Relaxed structures from a DFT study of the aqueous cleavage of the Si-C bond of Si(OH)3-CH2SiH3 (a cluster model of SiC or SiCO) by F⁻ with NH4⁺; 3 further explicit waters, its parts already together

They can include metastable forms and fragments. Learned potentials proposed many of the starting structures.

The reactants' complex (1 C, 1 F, 18 H, 1 N, 6 O and 2 Si atoms, singlet), relaxed in B3LYP-D4 in a continuum of water:
29
pbc="F F F"
O -1.293 -1.595 -0.858
Si -0.33 -0.292 -1.144
O -0.976 1.051 -0.419
O 1.191 -0.54 -0.563
C -0.213 0 -2.961
Si 0.555 -1.353 -4.006
F 0.471 1.125 3.12
N 1.079 2.516 0.985
O -1.381 -2.05 1.829
O 1.245 -1.109 2.098
O -1.868 0.683 2.116
H -1.385 -1.867 0.093
H -1.41 0.939 0.468
H 1.29 -0.758 0.399
H -1.23 0.194 -3.346
H 0.369 0.925 -3.125
H 1.965 -1.601 -3.611
H 0.543 -0.973 -5.443
H -0.194 -2.629 -3.866
H 2.021 2.308 0.638
H 0.375 2.173 0.303
H 0.903 2.005 1.904
H 0.984 3.529 1.111
H -0.423 -1.928 2.012
H -1.752 -1.167 2.044
H 1.012 -0.254 2.566
H 2.036 -1.457 2.536
H -2.565 1.219 2.523
H -1.018 0.905 2.596

The products' complex (1 C, 1 F, 18 H, 1 N, 6 O and 2 Si atoms, singlet), relaxed in B3LYP-D4 in a continuum of water:
29
pbc="F F F"
O 1.045 0.22 0.737
Si 0.597 1.739 0.796
O -0.601 2.088 1.871
O 0.054 2.394 -0.594
C -2.935 -0.191 -0.115
Si -2.159 -0.792 -1.705
F 1.877 2.637 1.271
N -0.306 -1.82 1.7
O 1.888 -0.839 -1.556
O 1.232 1.473 -2.844
O 3.298 -0.627 1.954
H -3.3 -1.043 0.482
H -0.502 1.754 2.775
H 0.483 2.101 -1.442
H -3.788 0.474 -0.325
H -2.206 0.367 0.492
H -3.149 -1.542 -2.526
H -1.652 0.337 -2.526
H -1.021 -1.709 -1.427
H -1.22 -1.528 2.062
H -0.452 -2.512 0.958
H 0.229 -2.254 2.46
H 0.231 -0.963 1.307
H 1.259 -1.541 -1.782
H 1.566 -0.479 -0.68
H 1.525 0.594 -2.488
H 2.051 1.945 -3.059
H 2.476 -0.27 1.523
H 3.479 -0.016 2.683

An intermediate (1 C, 1 F, 18 H, 1 N, 6 O and 2 Si atoms, singlet), relaxed in B3LYP-D4 in a continuum of water:
29
pbc="F F F"
O 1.957 0.581 0.015
Si 0.702 0.721 -1.123
O 1.015 1.578 -2.542
O 1.135 -0.8 -1.878
C -1.032 0.125 -0.71
Si -2.282 0.481 -2.048
F 0.309 2.341 -0.341
N 1.28 -1.588 1.701
O 0.714 -3.136 -0.622
O -0.887 -0.303 2.992
O -0.552 2.311 2.197
H 2.036 1.362 0.584
H 0.897 2.532 -2.437
H 2.001 -0.801 -2.31
H -1.403 0.596 0.213
H -1.029 -0.965 -0.551
H -2.405 1.941 -2.309
H -3.637 -0.013 -1.673
H -1.915 -0.175 -3.332
H 0.995 -2.304 1
H 0.446 -1.214 2.21
H 1.951 -1.987 2.364
H 1.71 -0.798 1.173
H 0.843 -2.294 -1.141
H -0.206 -3.393 -0.784
H -1.752 -0.572 2.649
H -0.78 0.637 2.7
H -0.217 2.36 1.271
H 0.107 2.778 2.732
